Relaxed structures: Cm AlGa3N4(010) [wurtzite (11-20)] on P-43m Cu3VS4(100)

2 cells of AlGa3N4(010) on 4 of Cu3VS4(100), with [001] along [001]; the film is strained by +4.0% and −2.4% in the plane and +0.1% along its normal. The learned potential PET-MAD placed the film on the substrate, for up to three pairs of terminations. DFT then relaxed up to 6 Å on each side of the interface, with the rest of the substrate held and the rest of the film rigid, and the same atoms of each slab alone.

The strained slab of Cm AlGa3N4(010) [wurtzite (11-20)] alone (24 Al, 72 Ga and 96 N atoms), relaxed in r2SCAN+rVV10:
192
Lattice="0 10.6843 0 -10.6843 0 0 0 0 30.72" pbc="T T F"
N -9.261 0.97 6.638
N -9.261 6.312 6.638
N -3.843 0.94 6.685
N -6.589 4.494 6.742
N -1.232 4.525 6.685
N -3.842 6.282 6.685
N -6.589 9.836 6.742
N -1.232 9.867 6.685
Ga -7.444 0.785 6.88
Al -2.069 0.762 6.904
Ga -10.094 4.67 6.865
Ga -4.764 4.693 6.866
Ga -7.444 6.127 6.88
Al -2.069 6.104 6.904
Ga -10.094 10.012 6.865
Ga -4.764 10.035 6.865
Ga -9.976 1.85 8.193
Ga -4.613 1.838 8.196
N -6.603 1.859 8.241
N -9.222 3.623 8.229
Al -7.279 3.604 8.223
N -3.93 3.625 8.233
Ga -1.954 3.6 8.204
Ga -9.976 7.191 8.193
N -6.604 7.202 8.241
Ga -4.613 7.179 8.196
Al -7.279 8.946 8.223
Ga -1.954 8.943 8.204
N -9.222 8.965 8.229
N -3.93 8.967 8.233
N -1.289 1.788 8.258
N -1.29 7.13 8.258
Ga -7.303 0.94 9.844
N -9.288 0.967 9.818
N -3.893 0.957 9.826
N -6.647 4.448 9.839
Ga -9.965 4.498 9.84
Ga -4.644 4.507 9.838
N -1.272 4.516 9.829
N -9.287 6.309 9.818
Ga -7.302 6.283 9.844
N -3.892 6.299 9.826
Ga -9.965 9.84 9.84
N -6.646 9.791 9.839
Ga -4.644 9.849 9.838
N -1.272 9.858 9.829
Al -1.95 0.938 9.851
Al -1.949 6.28 9.851
Ga -9.983 1.831 11.401
Ga -4.621 1.822 11.401
N -1.298 1.785 11.413
N -6.611 1.851 11.41
N -9.23 3.621 11.407
Al -7.289 3.611 11.409
N -3.94 3.627 11.406
Ga -1.961 3.615 11.402
N -1.298 7.127 11.414
Ga -9.983 7.173 11.401
N -6.611 7.193 11.411
Ga -4.62 7.164 11.401
N -9.23 8.963 11.408
Al -7.289 8.954 11.409
N -3.94 8.969 11.406
Ga -1.961 8.958 11.402
Ga -7.302 0.937 12.985
Al -1.947 0.942 12.985
N -9.283 0.958 12.985
N -3.89 0.958 12.985
N -6.638 4.45 12.985
Ga -9.97 4.494 12.985
Ga -4.637 4.506 12.985
N -1.278 4.519 12.985
N -9.283 6.3 12.985
Ga -7.302 6.279 12.985
N -3.89 6.3 12.985
Al -1.947 6.284 12.985
Ga -9.97 9.836 12.985
N -6.638 9.792 12.985
Ga -4.637 9.848 12.985
N -1.278 9.861 12.985
Ga -9.979 1.835 14.567
N -6.62 1.848 14.567
Ga -4.628 1.823 14.567
N -1.296 1.779 14.567
N -9.232 3.629 14.567
Al -7.29 3.613 14.567
N -3.941 3.629 14.567
Ga -1.96 3.608 14.567
N -1.296 7.121 14.567
Ga -9.979 7.177 14.567
N -6.62 7.19 14.567
Ga -4.628 7.165 14.567
N -9.232 8.971 14.567
Al -7.29 8.955 14.567
N -3.941 8.971 14.567
Ga -1.96 8.95 14.567
Ga -7.302 0.937 16.148
Al -1.947 0.942 16.148
N -9.283 0.958 16.148
N -3.89 0.958 16.148
N -6.638 4.45 16.148
Ga -9.97 4.494 16.148
Ga -4.637 4.506 16.148
N -1.278 4.519 16.148
N -9.283 6.3 16.148
Ga -7.302 6.279 16.148
N -3.89 6.3 16.148
Al -1.947 6.284 16.148
Ga -9.97 9.836 16.148
N -6.638 9.792 16.148
Ga -4.637 9.848 16.148
N -1.278 9.861 16.148
Ga -9.979 1.835 17.73
N -6.62 1.848 17.73
Ga -4.628 1.823 17.73
N -1.296 1.779 17.73
N -9.232 3.629 17.73
Al -7.29 3.613 17.73
N -3.941 3.629 17.73
Ga -1.96 3.608 17.73
N -1.296 7.121 17.73
Ga -9.979 7.177 17.73
N -6.62 7.19 17.73
Ga -4.628 7.165 17.73
N -9.232 8.971 17.73
Al -7.29 8.955 17.73
N -3.941 8.971 17.73
Ga -1.96 8.95 17.73
Ga -7.302 0.937 19.311
Al -1.947 0.942 19.311
N -9.283 0.958 19.311
N -3.89 0.958 19.311
N -6.638 4.45 19.311
Ga -9.97 4.494 19.311
Ga -4.637 4.506 19.311
N -1.278 4.519 19.311
N -9.283 6.3 19.311
Ga -7.302 6.279 19.311
N -3.89 6.3 19.311
Al -1.947 6.284 19.311
Ga -9.97 9.836 19.311
N -6.638 9.792 19.311
Ga -4.637 9.848 19.311
N -1.278 9.861 19.311
Ga -9.987 1.837 20.874
N -6.62 1.842 20.89
Ga -4.631 1.831 20.871
N -1.306 1.777 20.884
N -9.24 3.63 20.893
Al -7.296 3.606 20.866
N -3.948 3.64 20.904
Ga -1.964 3.609 20.87
N -1.306 7.119 20.884
Ga -9.987 7.18 20.874
N -6.62 7.184 20.89
Ga -4.631 7.173 20.871
Al -7.296 8.948 20.866
N -9.24 8.972 20.893
N -3.948 8.982 20.904
Ga -1.964 8.951 20.87
Ga -7.3 0.93 22.514
Al -1.942 0.93 22.492
N -9.279 0.955 22.484
N -3.883 0.957 22.486
Ga -9.96 4.51 22.519
N -6.636 4.46 22.46
Ga -4.64 4.526 22.523
N -1.27 4.527 22.475
N -9.279 6.297 22.484
Ga -7.3 6.273 22.514
N -3.883 6.299 22.486
Al -1.942 6.272 22.492
N -6.636 9.803 22.46
Ga -9.96 9.852 22.519
Ga -4.64 9.868 22.523
N -1.27 9.869 22.475
Ga -10.112 2.024 23.847
Ga -4.756 2.004 23.843
Al -7.414 3.433 23.808
Ga -2.105 3.448 23.831
Ga -4.756 7.346 23.843
Ga -10.112 7.366 23.847
Al -7.414 8.775 23.808
Ga -2.105 8.79 23.831
N -1.251 1.813 23.977
N -6.574 1.853 24.035
N -9.186 3.608 24.027
N -6.574 7.195 24.035
N -1.251 7.155 23.977
N -9.186 8.951 24.027
N -3.92 3.646 24.079
N -3.92 8.988 24.079
